Relaxed structures: P4/mmm CoPt(001) on Pna21 MgGeN2(010)

4 cells of CoPt(001) on 1 of MgGeN2(010), with [010] along [001]; the film is strained by +2.8% and −3.4% in the plane and +0.4% along its normal. The learned potential PET-MAD placed the film on the substrate, for up to three pairs of terminations. DFT then relaxed up to 6 Å on each side of the interface, with the rest of the substrate held and the rest of the film rigid, and the same atoms of each slab alone.

The interface (16 Co, 12 Ge, 12 Mg, 24 N and 16 Pt atoms), relaxed in r2SCAN+rVV10:
80
Lattice="5.1618 0 0 0 5.4905 0 0 0 46.08" pbc="T T F"
N 0.663 3.072 6.523
Mg 5.101 4.936 6.674
N 3.093 4.948 6.808
Ge 2.328 3.316 6.941
N 3.085 2.194 8.178
Ge 2.533 0.418 8.292
Mg 5.147 2.266 8.273
N 0.681 0.328 8.412
N 3.261 5.176 9.832
Mg 2.581 3.223 9.973
Ge 5.119 5.089 9.958
N 0.478 3.295 10.068
N 0.488 0.55 11.477
Mg 2.58 0.467 11.61
Ge 5.122 2.34 11.592
N 3.262 2.415 11.715
N 0.681 3.075 13.129
Mg 0 5.024 13.235
Ge 2.541 3.15 13.252
N 3.069 4.941 13.368
N 3.069 2.195 14.774
Ge 2.541 0.405 14.889
Mg 0 2.278 14.907
N 0.681 0.33 15.012
N 3.262 5.161 16.426
Mg 2.58 3.212 16.531
Ge 5.122 5.086 16.549
N 0.488 3.295 16.664
N 0.488 0.55 18.07
Mg 2.58 0.467 18.203
Ge 5.122 2.34 18.186
N 3.262 2.415 18.308
N 0.681 3.075 19.723
Ge 2.541 3.15 19.845
Mg 0 5.024 19.828
N 3.071 4.939 19.937
Ge 2.546 0.417 21.434
N 3.074 2.205 21.375
Mg 0.004 2.308 21.501
N 0.695 0.37 21.576
N 3.295 5.135 22.936
Ge 5.142 5.137 23.114
Mg 2.602 3.205 23.187
N 0.508 3.372 23.213
Mg 2.561 0.508 24.553
N 0.54 0.694 24.562
Ge 0.013 2.514 24.81
N 3.293 2.394 25.031
Co 0.726 0.679 26.549
Co 3.409 3.7 26.543
Co 3.338 1.117 26.745
Co 0.841 3.594 26.728
Pt 2.093 5.109 28.443
Pt 4.656 5.042 28.476
Pt 4.673 2.319 28.571
Pt 2.083 2.363 28.593
Co 0.811 0.938 30.373
Co 3.389 0.922 30.392
Co 3.381 3.736 30.388
Co 0.799 3.764 30.392
Pt 2.097 2.339 32.254
Pt 4.678 2.339 32.254
Pt 2.097 5.084 32.254
Pt 4.678 5.084 32.254
Co 0.807 0.967 34.116
Co 3.388 0.967 34.116
Co 0.807 3.712 34.116
Co 3.388 3.712 34.116
Pt 2.097 2.339 35.979
Pt 4.678 2.339 35.979
Pt 2.097 5.084 35.979
Pt 4.678 5.084 35.979
Co 0.807 0.967 37.841
Co 3.388 0.967 37.841
Co 0.807 3.712 37.841
Co 3.388 3.712 37.841
Pt 2.097 2.339 39.703
Pt 4.678 2.339 39.703
Pt 2.097 5.084 39.703
Pt 4.678 5.084 39.703

The slab of Pna21 MgGeN2(010) alone (12 Ge, 12 Mg and 24 N atoms), relaxed in r2SCAN+rVV10:
48
Lattice="5.1618 0 0 0 5.4905 0 0 0 32" pbc="T T F"
N 0.663 3.072 6.803
Mg 5.101 4.936 6.953
N 3.093 4.948 7.087
Ge 2.328 3.316 7.221
N 3.085 2.194 8.458
Ge 2.533 0.418 8.572
Mg 5.147 2.266 8.552
N 0.681 0.328 8.691
N 3.261 5.176 10.112
Ge 5.119 5.089 10.237
Mg 2.581 3.223 10.253
N 0.478 3.295 10.347
N 0.488 0.55 11.757
Mg 2.58 0.467 11.89
Ge 5.122 2.34 11.872
N 3.262 2.415 11.995
N 0.681 3.075 13.409
Ge 2.541 3.15 13.532
Mg 0 5.024 13.514
N 3.069 4.941 13.647
N 3.069 2.195 15.053
Ge 2.541 0.405 15.169
Mg 0 2.278 15.186
N 0.681 0.33 15.291
N 3.262 5.161 16.706
Mg 2.58 3.212 16.811
Ge 5.122 5.086 16.828
N 0.488 3.295 16.944
N 0.488 0.55 18.35
Mg 2.58 0.467 18.483
Ge 5.122 2.34 18.465
N 3.262 2.415 18.588
N 0.681 3.075 20.002
Ge 2.541 3.15 20.125
Mg 0 5.024 20.107
N 3.066 4.94 20.246
N 3.058 2.199 21.653
Ge 2.533 0.404 21.769
Mg 5.158 2.27 21.755
N 0.673 0.318 21.881
N 3.253 5.156 23.311
Ge 5.109 5.077 23.429
Mg 2.563 3.219 23.461
N 0.502 3.301 23.542
Ge 4.91 2.184 24.794
N 0.514 0.546 24.909
Mg 2.523 0.543 25.057
N 3.239 2.411 25.207

The strained slab of P4/mmm CoPt(001) alone (16 Co and 16 Pt atoms), relaxed in r2SCAN+rVV10:
32
Lattice="5.1618 0 0 0 5.4905 0 0 0 26.88" pbc="T T F"
Co 0.821 1.017 6.94
Co 3.402 1.017 6.94
Co 0.821 3.762 6.94
Co 3.402 3.762 6.94
Pt 2.111 2.389 8.765
Pt 4.692 2.389 8.765
Pt 2.111 5.135 8.765
Pt 4.692 5.135 8.765
Co 0.821 1.017 10.633
Co 3.402 1.017 10.633
Co 0.821 3.762 10.633
Co 3.402 3.762 10.633
Pt 2.111 2.389 12.509
Pt 4.692 2.389 12.509
Pt 2.111 5.135 12.509
Pt 4.692 5.135 12.509
Co 0.821 1.017 14.371
Co 3.402 1.017 14.371
Co 0.821 3.762 14.371
Co 3.402 3.762 14.371
Pt 2.111 2.389 16.233
Pt 4.692 2.389 16.233
Pt 2.111 5.135 16.233
Pt 4.692 5.135 16.233
Co 0.821 1.017 18.096
Co 3.402 1.017 18.096
Co 0.821 3.762 18.096
Co 3.402 3.762 18.096
Pt 2.111 2.389 19.958
Pt 4.692 2.389 19.958
Pt 2.111 5.135 19.958
Pt 4.692 5.135 19.958

The interface (16 Co, 12 Ge, 12 Mg, 24 N and 16 Pt atoms), relaxed in r2SCAN+rVV10:
80
Lattice="5.1618 0 0 0 5.4905 0 0 0 46.08" pbc="T T F"
N 3.082 2.248 6.502
Mg 5.083 2.253 6.661
N 0.708 0.36 6.778
Ge 2.46 0.684 6.938
Mg 2.57 3.246 8.23
N 3.285 5.142 8.182
Ge 5.141 5.087 8.287
N 0.475 3.3 8.396
N 0.487 0.559 9.813
Ge 5.115 2.349 9.925
Mg 2.586 0.473 9.983
N 3.26 2.425 10.045
N 0.681 3.075 11.462
Ge 2.541 3.15 11.585
Mg 0 5.024 11.567
N 3.069 4.941 11.7
N 3.069 2.195 13.106
Ge 2.541 0.405 13.222
Mg 0 2.278 13.239
N 0.681 0.33 13.344
N 3.262 5.161 14.759
Mg 2.58 3.212 14.864
Ge 5.122 5.086 14.881
N 0.488 3.295 14.997
N 0.488 0.55 16.403
Mg 2.58 0.467 16.536
Ge 5.122 2.34 16.518
N 3.262 2.415 16.641
N 0.681 3.075 18.055
Ge 2.541 3.15 18.178
Mg 0 5.024 18.16
N 3.069 4.941 18.294
N 3.069 2.195 19.699
Ge 2.541 0.405 19.815
Mg 0 2.278 19.832
N 0.685 0.333 19.919
Mg 2.593 3.231 21.449
Ge 5.123 5.082 21.438
N 3.266 5.182 21.362
N 0.508 3.303 21.577
N 0.512 0.552 22.936
Ge 0.004 2.331 23.097
Mg 2.587 0.516 23.178
N 3.32 2.455 23.205
N 0.772 3.089 24.603
Mg 5.155 4.985 24.581
Ge 2.655 3.186 24.784
N 2.984 5.05 25.012
Co 1.215 2.305 26.529
Co 1.546 5.392 26.624
Co 3.838 2.375 26.694
Co 3.911 5.458 26.692
Pt 0.076 3.9 28.306
Pt 0.072 1.134 28.523
Pt 2.652 3.891 28.459
Pt 2.637 1.177 28.621
Co 1.341 2.585 30.358
Co 3.97 2.579 30.355
Co 1.332 5.219 30.363
Co 3.942 5.227 30.356
Pt 0.063 1.157 32.224
Pt 2.644 1.157 32.224
Pt 0.063 3.903 32.224
Pt 2.644 3.903 32.224
Co 1.353 2.53 34.086
Co 3.934 2.53 34.086
Co 1.353 5.275 34.086
Co 3.934 5.275 34.086
Pt 0.063 1.157 35.948
Pt 2.644 1.157 35.948
Pt 0.063 3.903 35.948
Pt 2.644 3.903 35.948
Co 1.353 2.53 37.81
Co 3.934 2.53 37.81
Co 1.353 5.275 37.81
Co 3.934 5.275 37.81
Pt 0.063 1.157 39.673
Pt 2.644 1.157 39.673
Pt 0.063 3.903 39.673
Pt 2.644 3.903 39.673

The slab of Pna21 MgGeN2(010) alone (12 Ge, 12 Mg and 24 N atoms), relaxed in r2SCAN+rVV10:
48
Lattice="5.1618 0 0 0 5.4905 0 0 0 32" pbc="T T F"
N 3.082 2.248 6.798
Mg 5.083 2.253 6.958
N 0.708 0.36 7.074
Ge 2.46 0.684 7.235
Mg 2.57 3.246 8.527
N 3.285 5.142 8.478
Ge 5.141 5.087 8.584
N 0.475 3.3 8.693
N 0.487 0.559 10.11
Ge 5.115 2.349 10.222
Mg 2.586 0.473 10.28
N 3.26 2.425 10.342
N 0.681 3.075 11.759
Ge 2.541 3.15 11.882
Mg 0 5.024 11.864
N 3.069 4.941 11.997
N 3.069 2.195 13.403
Ge 2.541 0.405 13.518
Mg 0 2.278 13.536
N 0.681 0.33 13.641
N 3.262 5.161 15.055
Mg 2.58 3.212 15.161
Ge 5.122 5.086 15.178
N 0.488 3.295 15.294
N 0.488 0.55 16.699
Mg 2.58 0.467 16.832
Ge 5.122 2.34 16.815
N 3.262 2.415 16.938
N 0.681 3.075 18.352
Ge 2.541 3.15 18.475
Mg 0 5.024 18.457
N 3.069 4.941 18.59
N 3.069 2.195 19.996
Ge 2.541 0.405 20.111
Mg 0 2.278 20.129
N 0.682 0.331 20.241
Mg 2.584 3.219 21.724
N 3.259 5.173 21.656
Ge 5.118 5.091 21.78
N 0.487 3.3 21.88
N 0.481 0.553 23.308
Ge 5.14 2.342 23.414
Mg 2.571 0.498 23.478
N 3.281 2.397 23.517
Ge 2.462 3.432 24.772
N 0.705 3.117 24.914
Mg 5.092 5.007 25.054
N 3.083 5 25.207

The interface (16 Co, 12 Ge, 12 Mg, 24 N and 16 Pt atoms), relaxed in r2SCAN+rVV10:
80
Lattice="5.1618 0 0 0 5.4905 0 0 0 48" pbc="T T F"
N 3.082 2.248 7.282
Mg 5.083 2.253 7.441
N 0.708 0.36 7.558
Ge 2.46 0.684 7.718
Mg 2.57 3.246 9.01
N 3.285 5.142 8.962
Ge 5.141 5.087 9.067
N 0.475 3.3 9.176
N 0.487 0.559 10.593
Ge 5.115 2.349 10.705
Mg 2.586 0.473 10.763
N 3.26 2.425 10.825
N 0.681 3.075 12.242
Mg 0 5.024 12.347
Ge 2.541 3.15 12.365
N 3.069 4.941 12.48
N 3.069 2.195 13.886
Ge 2.541 0.405 14.002
Mg 0 2.278 14.019
N 0.681 0.33 14.125
N 3.262 5.161 15.539
Mg 2.58 3.212 15.644
Ge 5.122 5.086 15.661
N 0.488 3.295 15.777
N 0.488 0.55 17.183
Mg 2.58 0.467 17.316
Ge 5.122 2.34 17.298
N 3.262 2.415 17.421
N 0.681 3.075 18.835
Mg 0 5.024 18.941
Ge 2.541 3.15 18.958
N 3.069 4.941 19.074
N 3.069 2.195 20.479
Ge 2.541 0.405 20.595
Mg 0 2.278 20.612
N 0.684 0.329 20.717
N 3.268 5.17 22.132
Mg 2.587 3.225 22.229
Ge 5.124 5.09 22.255
N 0.5 3.304 22.381
N 0.508 0.561 23.758
Mg 2.58 0.503 23.918
Ge 5.136 2.332 23.893
N 3.291 2.415 23.988
N 0.73 3.106 25.404
Ge 2.595 3.226 25.49
Mg 0.022 5.066 25.508
N 3.107 4.989 25.593
Pt 0.551 2.55 27.544
Pt 3.151 2.534 27.716
Pt 3.154 5.311 27.663
Pt 0.584 5.322 28.012
Co 1.894 3.821 29.544
Co 4.441 3.822 29.54
Co 1.897 1.31 29.553
Co 4.449 1.306 29.551
Pt 0.594 5.313 31.387
Pt 3.175 5.316 31.364
Pt 0.595 2.57 31.451
Pt 3.176 2.572 31.479
Co 1.886 1.2 33.285
Co 4.467 1.2 33.285
Co 1.886 3.945 33.285
Co 4.467 3.945 33.285
Pt 0.596 2.573 35.147
Pt 3.177 2.573 35.147
Pt 0.596 5.318 35.147
Pt 3.177 5.318 35.147
Co 1.886 1.2 37.009
Co 4.467 1.2 37.009
Co 1.886 3.945 37.009
Co 4.467 3.945 37.009
Pt 0.596 2.573 38.872
Pt 3.177 2.573 38.872
Pt 0.596 5.318 38.872
Pt 3.177 5.318 38.872
Co 1.886 1.2 40.734
Co 4.467 1.2 40.734
Co 1.886 3.945 40.734
Co 4.467 3.945 40.734

The strained slab of P4/mmm CoPt(001) alone (16 Co and 16 Pt atoms), relaxed in r2SCAN+rVV10:
32
Lattice="5.1618 0 0 0 5.4905 0 0 0 26.88" pbc="T T F"
Pt 0.691 2.651 6.966
Pt 3.272 2.651 6.966
Pt 0.691 5.397 6.966
Pt 3.272 5.397 6.966
Co 1.981 1.279 8.742
Co 4.562 1.279 8.742
Co 1.981 4.024 8.742
Co 4.562 4.024 8.742
Pt 0.691 2.651 10.664
Pt 3.272 2.651 10.664
Pt 0.691 5.397 10.664
Pt 3.272 5.397 10.664
Co 1.981 1.279 12.509
Co 4.562 1.279 12.509
Co 1.981 4.024 12.509
Co 4.562 4.024 12.509
Pt 0.691 2.651 14.371
Pt 3.272 2.651 14.371
Pt 0.691 5.397 14.371
Pt 3.272 5.397 14.371
Co 1.981 1.279 16.233
Co 4.562 1.279 16.233
Co 1.981 4.024 16.233
Co 4.562 4.024 16.233
Pt 0.691 2.651 18.096
Pt 3.272 2.651 18.096
Pt 0.691 5.397 18.096
Pt 3.272 5.397 18.096
Co 1.981 1.279 19.958
Co 4.562 1.279 19.958
Co 1.981 4.024 19.958
Co 4.562 4.024 19.958
